Relaxed point defects in BiScO3 (R3c)

Each is one defect in a periodic cell, named by the atoms that it adds and removes. Nearby atoms may have rearranged, and its site needn't be the most stable one. Unless it was free, the lattice is the bulk crystal's, which may come from another functional.

One O vacancy (Bi12O35Sc12, charge -2), loosely relaxed in r2SCAN:
59
Lattice="5.7556 -6.646 -4.8076 -2.8778 8.3075 -4.8076 5.7556 6.646 4.8076" pbc="T T T"
O 3.365 0.119 -8.078
O 3.874 2.822 -8.076
Bi 2.712 4.871 -7.2
Sc 2.949 1.475 -6.639
O 4.724 1.19 -5.695
O 5.397 -1.517 -5.616
O 4.378 5.308 -5.577
O 7.419 6.104 -5.573
O 1.753 6.352 -5.508
Bi 0.81 3.221 -5.285
Bi 5.826 3.377 -4.827
Sc 5.736 0.02 -4.124
Sc 2.95 5.145 -4.057
O 3.906 -0.442 -3.268
O 3.349 -3.18 -3.201
O 7.137 -1.074 -3.175
O 6.227 1.825 -3.245
O 4.184 3.727 -3.219
O 1.208 4.397 -3.244
O 6.864 4.486 -3.197
O 3.351 6.849 -3.162
O 1.269 8.687 -3.213
O 3.907 9.56 -3.171
O 6.955 8.728 -2.884
O 0.454 1.434 -2.747
Bi 2.697 1.736 -2.557
Bi 0.136 6.647 -2.439
Bi 5.784 6.581 -2.421
Bi 8.67 1.702 -2.341
Sc -0.037 3.314 -1.808
Sc 2.859 -1.656 -1.734
Sc 8.552 -1.658 -1.681
Sc 5.704 3.284 -1.721
Sc 2.981 8.367 -1.673
O 7.395 6.782 -0.864
O 2.264 0.136 -0.82
O 7.499 2.774 -0.781
O 1.81 2.893 -0.827
O 5.254 5.047 -0.813
O 1.599 7.064 -0.828
O 4.697 7.711 -0.807
O 2.393 10.1 -0.759
O 4.285 12.205 -0.846
O 8.223 0.085 -0.654
O 4.445 2.001 -0.744
O 10.209 2.022 -0.659
Bi 8.656 4.918 -0.081
Bi 5.695 0.108 -0.032
Bi 2.847 5.016 0.023
Sc 2.829 1.703 0.645
Sc 5.756 6.632 0.694
Sc 2.97 11.56 0.699
Sc 8.616 1.613 0.785
O 7.071 5.247 1.509
O 3.213 3.443 1.617
O 4.062 6.036 1.646
O 3.98 10.307 1.914
Bi 5.695 3.415 2.399
Bi 5.829 6.65 4.607

One O vacancy (Bi12O35Sc12, charge -4), loosely relaxed in r2SCAN:
59
Lattice="5.7556 -6.646 -4.8076 -2.8778 8.3075 -4.8076 5.7556 6.646 4.8076" pbc="T T T"
O 3.461 0.078 -8.086
O 3.977 2.688 -8.047
Bi 2.895 4.507 -7.03
Sc 2.9 1.407 -6.633
O 4.674 1.103 -5.67
O 5.523 -1.526 -5.607
O 1.774 6.186 -5.47
Bi 0.7 3.135 -5.248
Bi 5.606 3.552 -4.917
O 4.887 5.745 -4.886
Sc 5.733 0.038 -4.064
Sc 2.924 5.148 -4.059
O 4.154 3.653 -3.256
O 7.041 8.462 -3.26
O 3.934 -0.49 -3.227
O 6.209 1.801 -3.151
O 1.243 4.29 -3.237
O 6.846 4.541 -3.228
O 1.273 8.719 -3.159
O 3.953 9.468 -3.233
O 7.105 -1.102 -3.127
O 3.193 6.808 -3.033
O 0.397 1.396 -2.715
Bi 2.604 1.627 -2.57
Bi 5.693 6.523 -2.62
Bi 8.554 1.738 -2.425
Bi 0.149 6.656 -2.387
Sc -0.056 3.302 -1.775
Sc 2.967 -1.711 -1.738
Sc 8.567 -1.586 -1.671
Sc 5.662 3.292 -1.745
Sc 2.953 8.414 -1.648
O 7.35 6.706 -0.963
O 4.321 12.249 -0.851
O 1.797 12.919 -0.886
O 2.416 0.117 -0.838
O 8.129 0.227 -0.801
O 1.802 2.81 -0.808
O 7.484 2.879 -0.832
O 5.128 5.058 -0.847
O 4.718 7.852 -0.834
O 2.427 10.207 -0.831
O 10.152 2.061 -0.705
O 1.606 7.124 -0.724
O 4.536 2.03 -0.619
Bi 8.61 4.89 -0.086
Bi 5.686 0.116 0
Bi 2.77 5.032 0.028
Sc 5.71 6.671 0.578
Sc 8.686 1.628 0.741
Sc 2.863 1.713 0.666
Sc 2.982 11.568 0.669
O 7.049 5.387 1.471
O 8.778 3.458 1.587
O 3.997 6.115 1.551
O 3.203 3.455 1.697
O 4.01 10.37 1.886
Bi 5.8 3.467 2.35
Bi 5.838 6.594 4.602

One O vacancy (Bi12O35Sc12, charge -3, atomic moments summing to 0.8 μB), loosely relaxed in r2SCAN:
59
Lattice="5.7556 -6.646 -4.8076 -2.8778 8.3075 -4.8076 5.7556 6.646 4.8076" pbc="T T T"
O 3.381 0.072 -8.061
O 3.889 2.804 -8.049
Bi 2.751 4.818 -7.269
Sc 2.955 1.473 -6.647
O 5.282 -1.504 -5.561
O 4.644 1.241 -5.588
O 4.367 5.29 -5.582
O 7.405 6.136 -5.568
O 1.73 6.3 -5.487
Bi 0.947 3.255 -5.416
Bi 5.775 3.371 -4.809
Sc 5.712 0.034 -4.115
Sc 2.889 5.115 -4.022
O 3.361 -3.153 -3.277
O 7.054 8.471 -3.314
O 7.134 -1.079 -3.203
O 3.899 -0.448 -3.246
O 6.203 1.824 -3.207
O 4.225 3.79 -3.198
O 6.891 4.484 -3.183
O 3.364 6.879 -3.205
O 1.293 8.697 -3.207
O 3.92 9.565 -3.19
O 0.49 1.522 -2.83
O 1.294 4.702 -2.811
Bi 2.72 1.682 -2.496
Bi 8.667 1.689 -2.37
Bi 5.755 6.537 -2.416
Bi 0.149 6.605 -2.428
Sc -0.008 3.333 -1.787
Sc 2.862 -1.654 -1.736
Sc 8.518 -1.666 -1.701
Sc 5.728 3.285 -1.696
Sc 2.96 8.365 -1.687
O 7.35 6.877 -0.853
O 4.282 12.193 -0.86
O 2.394 0.151 -0.841
O 7.529 2.775 -0.786
O 1.8 2.871 -0.776
O 5.286 5.028 -0.765
O 1.562 7.089 -0.806
O 4.623 7.655 -0.793
O 2.403 10.114 -0.777
O 8.153 0.106 -0.728
O 4.457 2.046 -0.715
O 10.201 1.978 -0.714
Bi 8.663 4.937 -0.098
Bi 5.677 0.08 -0.045
Bi 2.843 5.001 0.002
Sc 2.818 1.673 0.664
Sc 5.747 6.658 0.705
Sc 2.981 11.537 0.697
Sc 8.623 1.608 0.769
O 7.061 5.276 1.531
O 3.215 3.444 1.625
O 4.056 6.056 1.665
O 4.03 10.322 1.9
Bi 5.698 3.411 2.383
Bi 5.682 6.548 4.646

One O vacancy (Bi12O35Sc12, charge -1, atomic moments summing to 0.8 μB), loosely relaxed in r2SCAN:
59
Lattice="5.7556 -6.646 -4.8076 -2.8778 8.3075 -4.8076 5.7556 6.646 4.8076" pbc="T T T"
O 3.33 0.126 -7.992
O 3.951 2.781 -8.04
Bi 2.745 4.781 -7.187
Sc 2.898 1.581 -6.57
O 5.347 -1.498 -5.596
O 4.68 1.214 -5.639
O 4.399 5.309 -5.577
O 7.442 6.137 -5.562
O 1.73 6.2 -5.506
Bi 0.477 3.161 -4.965
Bi 2.912 -1.686 -4.829
Bi 5.808 3.364 -4.845
Sc 5.759 0.019 -4.109
Sc 2.92 5.098 -4.077
O 3.325 -3.225 -3.16
O 7.16 -1.093 -3.193
O 3.954 -0.462 -3.216
O 0.432 1.736 -3.157
O 6.248 1.83 -3.242
O 4.164 3.672 -3.244
O 1.156 4.454 -3.2
O 6.836 4.506 -3.207
O 3.376 6.818 -3.184
O 1.292 8.679 -3.211
O 3.921 9.527 -3.214
O 7.042 8.673 -3.118
Bi 2.832 1.702 -2.459
Bi 5.802 6.611 -2.457
Bi 8.674 1.703 -2.402
Bi 0.072 6.669 -2.414
Sc 2.871 -1.652 -1.706
Sc 8.558 -1.664 -1.697
Sc -0.045 3.339 -1.74
Sc 5.746 3.311 -1.74
Sc 2.953 8.359 -1.699
O 2.313 0.148 -0.83
O 4.436 1.998 -0.819
O 7.53 2.803 -0.805
O 1.79 2.854 -0.829
O 5.266 5.087 -0.837
O 7.381 6.88 -0.832
O 1.592 7.059 -0.834
O 4.752 7.805 -0.846
O 2.409 10.102 -0.765
O 4.327 12.173 -0.795
O 8.16 0.097 -0.718
O 10.226 1.974 -0.736
Bi 5.717 0.062 -0.036
Bi 2.844 4.995 0.016
Sc 8.612 1.63 0.713
Sc 2.84 1.677 0.663
Sc 5.753 6.601 0.661
Sc 2.953 11.568 0.727
O 3.272 3.44 1.605
O 7.076 5.311 1.561
O 4.06 6.071 1.628
O 3.99 10.345 1.919
Bi 5.72 3.407 2.434
Bi 5.743 6.59 4.736

Sc in place of one Bi atom (Bi11O36Sc13), loosely relaxed in r2SCAN:
60
Lattice="5.7556 -6.646 -4.8076 -2.8778 8.3075 -4.8076 5.7556 6.646 4.8076" pbc="T T T"
Sc 2.861 1.667 -9.514
O 3.412 0.174 -8.06
O 3.888 2.866 -8.056
Sc 2.878 1.659 -6.559
O 5.305 -1.593 -5.563
O 4.65 1.138 -5.611
O 2.41 3.462 -5.623
O 4.495 5.368 -5.56
O 1.76 6.178 -5.588
Bi 2.903 -1.66 -4.832
Bi 0.008 3.321 -4.815
Bi 5.744 3.339 -4.83
Sc 5.756 0.006 -4.099
Sc 2.876 4.983 -4.103
O 6.836 4.541 -3.254
O 7.067 8.59 -3.25
O 3.418 -3.209 -3.246
O 7.085 -1.274 -3.179
O 3.968 -0.462 -3.155
O 0.485 1.774 -3.227
O 6.285 1.795 -3.201
O 4.186 3.661 -3.188
O 1.106 4.463 -3.189
O 3.328 6.781 -3.188
O 1.256 8.638 -3.226
O 3.958 9.522 -3.222
Bi 8.659 1.628 -2.453
Bi 5.767 -3.301 -2.409
Bi 2.838 1.658 -2.435
Bi -0.002 6.615 -2.4
Bi 5.743 6.648 -2.431
Sc 2.841 -1.635 -1.705
Sc 8.688 -1.632 -1.693
Sc 0.004 3.261 -1.694
Sc 5.763 3.302 -1.72
Sc 2.856 8.333 -1.722
O 2.091 0.119 -0.821
O 8.098 0.143 -0.826
O 10.36 1.746 -0.809
O 4.432 1.95 -0.817
O 1.816 2.872 -0.806
O 7.633 2.873 -0.837
O 5.283 5.083 -0.806
O 1.568 7.02 -0.782
O 7.31 7 -0.83
O 4.636 7.834 -0.799
O 2.336 10.17 -0.837
O 4.474 11.925 -0.839
O 1.952 13.094 -0.81
Bi 5.741 -0.008 -0.025
Bi 2.855 4.991 -0.013
Sc 2.805 1.647 0.688
Sc 8.676 1.619 0.667
Sc 5.759 6.631 0.666
Sc 2.899 11.699 0.668
O 3.34 3.435 1.627
O 7.085 5.307 1.562
O 3.971 6.156 1.578
O 4.179 10.347 1.624
Bi 5.773 3.351 2.352

Sc in place of one Bi atom (Bi11O36Sc13, charge +2), loosely relaxed in r2SCAN:
60
Lattice="5.7556 -6.646 -4.8076 -2.8778 8.3075 -4.8076 5.7556 6.646 4.8076" pbc="T T T"
O 3.267 0.159 -7.979
O 4.072 2.76 -7.935
Bi 2.894 4.918 -7.24
Sc 2.984 1.654 -6.486
O 2.366 3.436 -5.644
O 4.495 5.319 -5.585
O 1.787 6.12 -5.592
O 5.28 -1.59 -5.512
O 4.657 1.117 -5.543
Bi 5.718 3.373 -4.894
Bi 2.856 -1.543 -4.827
Bi 2.822 8.21 -4.84
Sc -2.564 8.108 -4.75
Sc 5.743 -0.043 -4.072
Sc 2.869 4.932 -4.109
Sc 8.61 5.005 -4.078
O 7.288 9.072 -3.793
O 3.325 -3.151 -3.271
O 6.731 4.582 -3.28
O 7.079 -1.321 -3.172
O 6.354 1.776 -3.2
O 4.169 3.566 -3.226
O 3.386 6.703 -3.157
O 1.279 8.563 -3.205
O 3.919 9.47 -3.222
O 3.956 -0.431 -3.128
O 0.352 1.778 -3.08
O 1.106 4.458 -3.097
Bi 8.469 1.599 -2.6
Bi 2.838 1.62 -2.397
Bi 0.042 6.626 -2.373
Bi 5.686 6.637 -2.4
Sc 5.722 3.31 -1.756
Sc 2.887 -1.701 -1.713
Sc 8.673 -1.606 -1.685
Sc 0.074 3.343 -1.666
Sc 2.848 8.345 -1.714
O 8.037 0.22 -0.901
O 7.637 2.951 -0.919
O 5.268 5.149 -0.888
O 2.212 0.071 -0.77
O 4.459 1.925 -0.832
O 1.567 6.987 -0.774
O 7.267 7.13 -0.792
O 4.605 7.878 -0.756
O 2.34 10.167 -0.797
O 1.965 13.089 -0.817
O 1.812 2.842 -0.731
O 4.467 11.991 -0.726
O 10.518 1.482 -0.283
Bi 2.83 4.984 -0.008
Bi 5.667 9.96 0.048
Sc 8.409 1.778 0.595
Sc 2.881 1.663 0.738
Sc 5.72 6.692 0.706
O 7.043 5.379 1.596
O 3.912 6.172 1.565
O 3.416 3.447 1.67
O 4.147 10.358 1.701
Bi 5.742 3.433 2.411

Sc in place of one Bi atom (Bi11O36Sc13, charge -2), loosely relaxed in r2SCAN:
60
Lattice="5.7556 -6.646 -4.8076 -2.8778 8.3075 -4.8076 5.7556 6.646 4.8076" pbc="T T T"
O 3.395 0.158 -8.014
O 3.901 2.875 -8.029
Sc 2.863 1.682 -6.534
O 5.352 -1.644 -5.589
O 4.648 1.083 -5.625
O 2.43 3.502 -5.632
O 1.734 6.201 -5.59
O 4.493 5.384 -5.506
O 7.604 6.563 -5.456
Bi 2.955 -1.663 -4.877
Bi 5.739 3.348 -4.825
Sc 8.603 8.276 -4.697
Sc 5.809 -0.001 -4.125
Sc 2.88 4.983 -4.082
O 3.433 -3.227 -3.267
O 6.823 4.541 -3.294
O 1.217 8.586 -3.3
O 7.117 -1.264 -3.188
O 4.03 -0.576 -3.212
O 6.246 1.785 -3.182
O 1.085 4.431 -3.209
O 3.323 6.748 -3.168
O 7.057 8.666 -3.2
O 3.957 9.556 -3.187
O 4.178 3.638 -3.112
Bi 8.823 1.663 -2.465
Bi 5.699 6.696 -2.479
Bi 5.736 -3.283 -2.388
Bi 3.109 1.507 -2.437
Bi -0.08 6.535 -2.443
Sc 2.828 8.278 -1.784
Sc 2.743 -1.694 -1.708
Sc 0.115 3.21 -1.723
Sc 5.846 3.353 -1.698
Sc 8.688 -1.612 -1.636
O 8.091 0.199 -0.861
O 7.767 2.929 -0.908
O 5.297 5.169 -0.891
O 2.235 10.127 -0.906
O 1.901 -0.017 -0.783
O 10.381 1.754 -0.789
O 1.9 2.843 -0.812
O 1.57 6.969 -0.802
O 7.287 7.043 -0.842
O 4.591 7.832 -0.844
O 4.516 11.902 -0.755
Bi 5.569 0.143 -0.175
O 5.014 2.474 -0.029
Bi 2.882 4.975 0.008
Bi 5.673 9.985 -0.025
Sc 2.862 11.738 0.546
Sc 2.76 1.631 0.639
Sc 8.667 1.618 0.65
Sc 5.803 6.631 0.64
O 7.089 5.22 1.469
O 4.026 6.069 1.578
O 5.878 8.41 1.576
O 4.132 10.422 1.616
O 3.265 3.388 1.74
Bi 5.635 3.162 2.012

Sc in place of one Bi atom (Bi11O36Sc13, charge -1, atomic moments summing to 0.8 μB), loosely relaxed in r2SCAN:
60
Lattice="5.7556 -6.646 -4.8076 -2.8778 8.3075 -4.8076 5.7556 6.646 4.8076" pbc="T T T"
Sc 2.882 1.623 -9.519
O 3.423 0.144 -8.031
O 3.918 2.858 -8.045
Sc 2.879 1.679 -6.55
O 5.33 -1.621 -5.573
O 4.649 1.106 -5.612
O 2.463 3.486 -5.626
O 1.748 6.162 -5.612
O 4.514 5.385 -5.505
O 7.648 6.543 -5.497
Bi 2.934 -1.648 -4.864
Bi 5.71 3.376 -4.818
Sc 5.766 0.007 -4.097
Sc 2.851 5 -4.107
O 3.458 -3.21 -3.274
O 6.832 4.541 -3.289
O 7.09 -1.263 -3.164
O 3.965 -0.485 -3.186
O 0.401 1.739 -3.199
O 1.083 4.452 -3.205
O 3.312 6.805 -3.209
O 1.222 8.601 -3.235
O 7.082 8.641 -3.214
O 3.961 9.518 -3.217
O 6.213 1.785 -3.14
O 4.154 3.663 -3.127
Bi 2.928 1.657 -2.597
Bi 8.703 1.653 -2.463
Bi 5.749 6.676 -2.452
Bi 5.768 -3.284 -2.401
Bi -0.058 6.599 -2.431
Sc 2.759 -1.686 -1.711
Sc 0.044 3.237 -1.716
Sc 5.809 3.332 -1.679
Sc 2.824 8.296 -1.724
Sc 8.711 -1.612 -1.639
O 7.718 2.916 -0.868
O 5.277 5.144 -0.857
O 2.249 10.17 -0.943
O 1.996 0.014 -0.768
O 8.064 0.168 -0.807
O 10.352 1.736 -0.82
O 1.854 2.867 -0.831
O 1.579 6.995 -0.756
O 7.293 7.022 -0.848
O 4.607 7.839 -0.81
O 4.529 11.866 -0.782
O 4.891 2.301 -0.157
Bi 5.729 0.051 -0.053
Bi 2.836 4.992 0.006
Bi 5.712 9.977 -0.029
Sc 2.887 11.729 0.531
Sc 2.778 1.612 0.602
Sc 8.717 1.628 0.655
Sc 5.773 6.62 0.661
O 7.077 5.237 1.491
O 3.986 6.117 1.584
O 4.144 10.307 1.588
O 3.288 3.407 1.714
Bi 5.6 3.137 1.999

One interstitial Sc atom (Bi12O36Sc13, charge +1), loosely relaxed in r2SCAN:
61
Lattice="5.7556 -6.646 -4.8076 -2.8778 8.3075 -4.8076 5.7556 6.646 4.8076" pbc="T T T"
O 3.873 2.805 -8.078
O 3.321 0.104 -8.019
Sc 2.209 3.937 -7.744
Sc 2.904 1.498 -6.458
O 5.177 -1.474 -5.689
O 4.724 1.355 -5.664
O 2.319 3.446 -5.699
O 4.503 5.532 -5.472
O 4.697 -4.472 -5.072
O 1.44 6.412 -5.071
Bi 5.738 3.439 -4.938
Sc 5.724 0.14 -4.426
Sc 2.857 4.945 -4.168
Sc 8.615 4.895 -4.013
O 7.396 -0.816 -3.383
O 4.008 -0.596 -3.252
O 6.3 1.827 -3.338
O 4.138 3.621 -3.229
O 1.069 4.458 -3.167
O 6.769 4.518 -3.191
O 3.285 -3.329 -3.063
O 0.488 1.738 -3.099
O 3.43 6.68 -3.078
O 1.2 8.72 -3.102
O 7.021 8.709 -3.101
O 4.041 9.506 -2.958
Bi 0.131 6.571 -2.698
Bi 8.437 1.435 -2.625
Bi 2.797 1.682 -2.45
Bi 5.653 6.579 -2.446
Bi 2.937 11.5 -2.369
Bi 5.859 -1.786 -2.145
Sc 5.738 3.262 -1.786
Sc 8.849 -1.704 -1.708
Sc 2.903 8.254 -1.657
Sc 2.746 -1.709 -1.634
Sc -0.051 3.32 -1.625
O 1.542 6.892 -0.999
O 7.488 2.644 -0.888
O 2.224 0.132 -0.814
O 8.395 0.103 -0.84
O 4.424 1.91 -0.823
O 1.861 2.914 -0.846
O 5.34 5.045 -0.82
O 7.472 6.869 -0.656
O 4.662 7.724 -0.692
O 2.367 9.997 -0.687
O 4.413 11.894 -0.718
O 1.824 12.667 -0.729
Bi 3.04 4.967 -0.104
Bi 8.653 4.892 0.001
Bi 5.71 9.87 0.035
Bi 5.617 0.097 0.069
Sc 8.469 1.573 0.599
Sc 2.778 1.689 0.693
Sc 5.852 6.585 0.733
O 3.281 3.465 1.57
O 7.066 5.206 1.66
O 4.169 6.049 1.658
O 4.146 10.194 1.69
Bi 5.712 6.548 4.735

One interstitial Sc atom (Bi12O36Sc13, atomic moments summing to 0.8 μB), loosely relaxed in r2SCAN:
61
Lattice="5.7556 -6.646 -4.8076 -2.8778 8.3075 -4.8076 5.7556 6.646 4.8076" pbc="T T T"
O 3.885 2.8 -8.066
O 3.302 0.109 -8.021
Sc 2.232 3.955 -7.718
Sc 2.907 1.481 -6.452
O 5.141 -1.487 -5.654
O 2.293 3.415 -5.683
O 4.637 1.403 -5.515
O 4.534 5.463 -5.527
O 4.698 -4.495 -5.083
Bi 5.736 3.414 -4.92
O 1.31 6.518 -4.916
Sc 5.743 0.116 -4.448
Sc 2.867 4.966 -4.261
Sc 8.622 4.891 -4.007
O 7.53 -0.694 -3.351
O 6.309 1.809 -3.313
O 3.898 -0.571 -3.224
O 4.149 3.663 -3.25
O 1.086 4.463 -3.195
O 6.795 4.514 -3.154
O 3.298 -3.321 -3.069
O 0.492 1.747 -3.108
O 3.433 6.693 -3.134
O 7.027 8.717 -3.093
O 1.211 8.758 -3.112
O 4.064 9.502 -2.928
Bi 0.174 6.565 -2.821
Bi 8.453 1.336 -2.616
Bi 2.814 1.718 -2.488
Bi 5.673 6.555 -2.426
Bi 2.956 11.492 -2.364
Bi 5.801 -1.782 -2.288
Sc 5.764 3.237 -1.782
Sc 8.841 -1.737 -1.706
Sc 2.899 8.254 -1.672
Sc 2.733 -1.663 -1.642
Sc -0.055 3.341 -1.611
O 1.519 6.883 -1.046
O 1.873 2.954 -0.864
O 8.383 0.067 -0.795
O 2.183 0.174 -0.843
O 4.409 1.909 -0.85
O 7.468 2.639 -0.835
O 5.343 5.017 -0.801
O 7.443 6.851 -0.685
O 4.627 7.675 -0.675
O 2.419 9.979 -0.665
O 4.426 11.907 -0.727
O 1.821 12.639 -0.719
Bi 3.054 4.972 -0.117
Bi 5.628 0.051 0.017
Bi 8.65 4.866 -0.009
Bi 5.687 9.869 0.043
Sc 8.467 1.569 0.615
Sc 2.778 1.696 0.667
Sc 5.858 6.58 0.747
O 3.291 3.477 1.539
O 7.043 5.168 1.66
O 4.187 10.243 1.692
O 4.251 6.05 1.753
Bi 5.69 6.553 4.728

One interstitial Sc atom (Bi12O36Sc13, charge -1), loosely relaxed in r2SCAN:
61
Lattice="5.7556 -6.646 -4.8076 -2.8778 8.3075 -4.8076 5.7556 6.646 4.8076" pbc="T T T"
O 3.931 2.642 -7.95
Sc 2.796 1.677 -6.422
O 4.62 0.897 -5.663
O 1.823 6.142 -5.608
O 2.325 3.425 -5.546
O 4.697 5.077 -5.521
O 7.492 6.167 -5.529
Bi 5.894 3.315 -5.006
Bi 2.844 -1.598 -4.797
Bi 8.484 8.293 -4.794
O 5.112 -2.034 -4.737
Bi 0.111 3.328 -4.65
Sc 3.081 4.939 -4.229
Sc 5.724 -0.097 -4.06
O 3.77 6.97 -3.671
O 4.329 3.518 -3.265
O 6.971 4.159 -3.313
O 3.938 9.7 -3.217
O 3.262 -3.14 -3.082
O 1.451 4.138 -3.107
O 8.72 6.714 -3.05
O 6.887 8.641 -3.13
O 3.925 -0.271 -3.045
Bi 8.489 1.375 -2.851
O 1.094 8.633 -2.891
Bi -0.307 6.903 -2.807
Bi 5.516 -3.23 -2.718
O 6.294 1.406 -2.639
O 6.67 -1.278 -2.523
Bi 5.827 6.761 -2.489
Bi 2.852 1.839 -2.371
Sc 2.954 8.445 -1.925
Sc 8.643 -1.801 -1.723
Sc 2.868 -1.524 -1.661
Sc 5.929 3.267 -1.744
Sc -0.057 3.32 -1.472
Bi 1.928 5.779 -1.386
O 8.214 0.165 -0.9
O 4.673 7.785 -0.941
O 2.543 10.176 -0.84
O 2.414 0.198 -0.719
O 4.348 2.345 -0.679
O 7.679 3.036 -0.727
O 5.364 4.962 -0.674
O 4.457 12.132 -0.713
Bi 5.963 -0.153 -0.605
O 1.847 2.919 -0.626
O 7.242 7.128 -0.634
O 10.412 1.963 -0.426
O 1.772 7.649 -0.062
Sc 3.639 4.226 0.091
Sc 8.574 1.746 0.597
Sc 5.693 6.637 0.681
Sc 2.92 11.627 0.733
Sc 2.806 1.54 0.791
O 3.805 5.97 1.462
O 7.064 5.457 1.689
O 5.929 8.387 1.738
O 3.351 3.262 1.806
O 4.44 10.767 1.835
Bi 5.928 3.368 2.421

One interstitial Bi atom (Bi13O36Sc12, charge +1), loosely relaxed in r2SCAN:
61
Lattice="5.7556 -6.646 -4.8076 -2.8778 8.3075 -4.8076 5.7556 6.646 4.8076" pbc="T T T"
O 3.341 0.189 -8.114
O 3.923 2.903 -7.919
Sc 2.68 1.601 -6.703
O 4.415 0.754 -5.713
O 4.406 5.437 -5.686
O 1.814 6.077 -5.704
Bi 6.222 3.941 -5.582
O 2.427 3.364 -5.525
O 5.13 -1.8 -5.344
Bi 2.971 -1.593 -4.844
Bi 0.016 3.375 -4.826
Sc 5.847 -0.198 -4.165
Bi 4.236 2.44 -4.2
Sc 2.771 5.17 -4.111
O 6.872 4.421 -3.367
O 3.083 6.996 -3.368
O 6.979 8.593 -3.367
O 3.822 9.557 -3.389
O 7.084 -1.488 -3.266
O 0.417 1.826 -3.251
O 3.981 -0.526 -3.153
O 1.011 4.535 -3.231
O 6.044 1.561 -3.021
O 4.087 4.268 -2.803
Bi 8.583 1.8 -2.582
Bi 0.011 6.89 -2.573
O 0.945 8.904 -2.612
Bi 5.823 -3.323 -2.518
Bi 5.63 6.472 -2.436
Bi 2.431 1.241 -2.221
Sc 8.666 -1.521 -1.855
Sc 2.85 8.318 -1.783
Sc 2.95 -1.702 -1.656
Sc -0.065 3.342 -1.696
Sc 5.746 3.308 -1.715
O 7.976 0.175 -0.927
O 10.109 1.93 -0.93
O 7.565 2.889 -0.915
O 7.184 7.011 -0.903
O 4.563 7.694 -0.897
O 1.835 12.909 -0.854
O 1.528 6.895 -0.836
O 2.72 10.149 -0.844
O 4.523 11.998 -0.751
O 4.41 2.053 -0.718
O 1.653 2.781 -0.684
O 5.391 5.023 -0.624
O 2.591 -0.134 -0.32
Bi 5.805 0.134 -0.319
Bi 2.991 4.87 -0.18
Sc 8.576 1.67 0.567
Sc 5.687 6.674 0.659
Sc 2.953 11.677 0.689
Sc 2.874 1.7 0.754
O 3.869 6.26 1.518
O 3.49 3.51 1.575
O 8.82 3.453 1.562
O 4.163 10.352 1.637
O 7.027 5.678 1.895
Bi 6.023 3.434 2.285
Bi 5.734 6.63 4.701

One interstitial Bi atom (Bi13O36Sc12, charge -1), loosely relaxed in r2SCAN:
61
Lattice="5.7556 -6.646 -4.8076 -2.8778 8.3075 -4.8076 5.7556 6.646 4.8076" pbc="T T T"
O 4.017 2.661 -8.034
Sc 2.91 1.803 -6.399
Sc 5.441 6.7 -5.958
O 4.474 4.83 -5.928
O 1.827 6.144 -5.721
O 2.189 3.515 -5.591
O 7.327 5.987 -5.561
O 4.618 1.23 -5.469
O 5.402 -1.568 -5.347
O -1.111 5.557 -5.144
Bi 5.987 3.287 -4.957
Bi 2.797 -1.523 -4.778
Bi -0.054 3.51 -4.693
Sc 3.027 4.942 -4.355
O 4.204 6.709 -4.227
Sc 8.662 5 -4.072
Sc 5.754 0.029 -4.016
O 1.376 7.923 -3.541
O 3.771 9.564 -3.315
O 3.247 -3.061 -3.172
O 1.167 4.594 -3.169
O 3.935 -0.374 -3.131
O 0.259 1.849 -3.126
O 4.125 3.704 -3.099
O 6.843 4.538 -3.147
O 7.023 8.902 -3.137
O 6.401 1.727 -3.039
O 8.609 6.79 -3.001
Bi 5.65 -3.225 -2.603
O 6.703 -1.127 -2.523
Bi 8.684 1.733 -2.462
Bi 6.24 6.698 -2.513
Bi 2.846 1.722 -2.397
Bi -0.139 6.463 -2.415
O 1.083 10.138 -2.326
Sc 2.628 8.681 -1.857
Sc 2.811 -1.642 -1.654
Sc 5.789 3.337 -1.74
Sc 0.021 3.331 -1.553
Bi 3.262 5.721 -1.513
O 2.3 0.127 -0.851
O 5.444 5.202 -0.893
O 1.446 7.104 -0.935
O 4.303 7.583 -0.939
O 8.187 0.397 -0.772
O 4.388 2.029 -0.763
O 7.579 3.028 -0.753
O 1.803 2.752 -0.7
O 10.281 2.079 -0.597
O 7.274 7.244 -0.614
Bi 5.809 -0.034 -0.388
O 2.604 9.838 -0.22
Bi 11.377 0.139 0.031
Sc 2.997 1.238 0.739
Sc 8.492 1.801 0.745
Sc 5.611 6.727 0.701
Bi 2.924 4.315 0.851
O 6.986 5.452 1.602
O 3.89 6.233 1.825
O 4.284 10.646 1.902
Bi 5.502 3.496 2.19
